Relaxed crystal structures

Zn2TiO4 (C2/m), relaxed in HSE06:
{"group": "C2/m", "cell": {"a": 10.952, "b": 3.075, "c": 5.097, "beta": 108.49}, "sites": [["Zn", "4i", 0.338, 0, 0.4061], ["Ti", "2a", 0, 0, 0], ["O", "4i", 0.1439, 0, 0.3449], ["O", "4i", 0.4233, 0, 0.1372]]}
